Relaxed surfaces of ZnMo2O4 (C2/c)

Miller indices refer to the conventional cell with roughly a = 24.2 Å, b = 5.3 Å, c = 5.8 Å, beta = 108.8°. A slab's termination, or an adsorbate's site, needn't be the most stable one. Unless it was free, the lattice is the bulk crystal's, which may come from another functional.

A (22-1) slab (40 Mo, 80 O and 20 Zn atoms), relaxed in r2SCAN+U with the first 58 atoms held:
140
Lattice="12.3745 0 0 -4.8041 11.8873 0 0 0 27.9938" pbc="T T F"
O 4.953 11.289 11.609
Mo 5.253 9.155 11.734
Zn -3.36 10.414 11.698
O 6.778 0.064 11.795
Mo 6.458 2.214 11.792
O 6.422 4.313 12.052
O 3.346 4.668 12.079
O 3.104 9.099 12.098
O 0.028 9.454 12.125
O 4.476 1.816 12.383
Mo 1.197 4.612 12.443
Mo -0.008 11.553 12.386
Zn 9.81 3.353 12.479
O 1.497 2.478 12.569
Mo 8.6 0.668 12.828
O 1.082 6.728 12.75
O -2.153 11.472 12.769
O -0.776 4.091 12.85
Mo 4.98 5.65 12.975
Zn 8.468 6.562 13.083
O -2.024 7.142 13.053
O 10.316 1.621 13.52
Zn -0.176 2.202 13.489
Mo 3.312 3.113 13.597
O 9.068 4.672 13.722
Mo -0.308 8.095 13.744
O 7.209 2.036 13.822
O 5.64 9.178 13.803
O 6.795 6.285 14.003
Mo 7.095 4.151 14.129
Zn -1.518 5.41 14.093
O 3.816 6.948 14.19
Mo 3.496 9.098 14.186
O 3.46 11.197 14.447
O 4.946 4.095 14.493
O 1.87 4.45 14.52
O 0.384 11.552 14.474
Mo 1.834 6.549 14.781
O 1.514 8.699 14.777
Mo -1.765 11.496 14.838
Zn 6.848 10.237 14.874
O -1.465 9.362 14.964
O 2.924 1.724 15.145
O -0.311 6.469 15.164
Mo 5.638 7.552 15.223
O -3.738 10.975 15.245
Mo 6.822 0.647 15.37
O -0.183 2.139 15.447
Zn 10.31 1.558 15.477
O 7.354 8.505 15.914
Zn -3.138 9.085 15.884
Mo 0.349 9.997 15.992
Mo 1.534 3.091 16.139
O 6.106 11.556 16.117
O 7.482 4.174 16.198
O 4.247 8.919 16.217
O 8.637 1.281 16.398
Zn 0.323 0.407 16.488
O 4.489 2.662 7.361
Mo 2.306 2.701 7.762
O 2.501 0.582 7.931
O 0.398 2.274 7.951
O 2.107 4.799 8.039
Mo 5.851 3.629 8.337
O -1.125 5.25 8.484
Zn 0.66 0.448 8.684
Zn 10.427 0.568 8.669
Mo 4.248 1.142 8.834
Zn 9.549 4.767 8.801
O 10.074 2.576 8.886
O 8.493 0.254 9.021
Mo 0.715 6.062 9.021
Zn -0.523 3.442 9.061
O 6.728 7.304 9.07
O 7.811 4.359 9.204
Mo 8.165 2.156 9.415
O 4.961 5.089 9.389
Mo 4.667 7.309 9.477
O 5.996 2.115 9.697
O 3.035 2.554 9.728
O 4.578 9.301 9.725
O 1.461 9.671 9.744
O 2.595 6.809 9.908
Mo 2.927 4.687 9.959
Zn 7.973 8.355 10.024
Mo -0.592 9.596 10.142
O -0.336 7.475 10.177
O 0.809 4.511 10.353
Mo 6.764 5.706 10.433
O -2.612 9.089 10.428
O -0.802 11.671 10.39
Mo 3.162 10.657 10.495
Zn 6.645 11.394 10.524
O 0.936 0.253 10.684
O 8.522 6.558 11.115
Zn -2.014 7.201 11.087
Mo 1.506 8.125 11.177
O 7.243 9.652 11.323
Mo 2.625 1.187 11.361
O 8.56 2.377 11.404
O 5.35 7.029 11.418
Mo 4.141 11.037 16.523
O 5.673 1.924 16.611
Mo 5.371 4.069 16.595
O 5.321 6.195 16.85
O 2.222 6.5 16.87
O 1.996 10.918 16.901
O -1.073 11.339 16.905
Mo 3.631 1.548 17.091
O 3.368 3.674 17.184
Mo 0.062 6.451 17.257
O 0.355 4.328 17.385
Zn 8.644 5.222 17.364
O 1.574 1.464 17.489
O -0.008 8.602 17.535
O -1.907 5.99 17.613
Mo 7.506 2.581 17.689
Mo 3.854 7.509 17.766
Zn -1.392 3.934 17.892
Zn 7.374 8.41 17.877
O -3.144 9.107 17.858
O 9.271 3.506 18.245
Mo 2.235 5.061 18.364
O 6.134 3.968 18.548
Mo -1.333 9.888 18.495
O 7.942 6.585 18.586
O 4.242 10.996 18.633
Mo 5.926 5.969 18.833
O 5.638 8.224 18.788
Zn -2.61 7.27 18.938
Mo 2.248 11.279 18.903
O 2.752 8.812 19.009
O 7.044 1.142 19.186
O 3.861 5.949 19.194
O 0.815 6.305 19.24
O 0.521 10.493 19.408
Mo 0.733 8.339 19.461
O -1.34 8.331 19.85
Mo 4.485 9.495 19.946
O 4.817 9.719 21.583
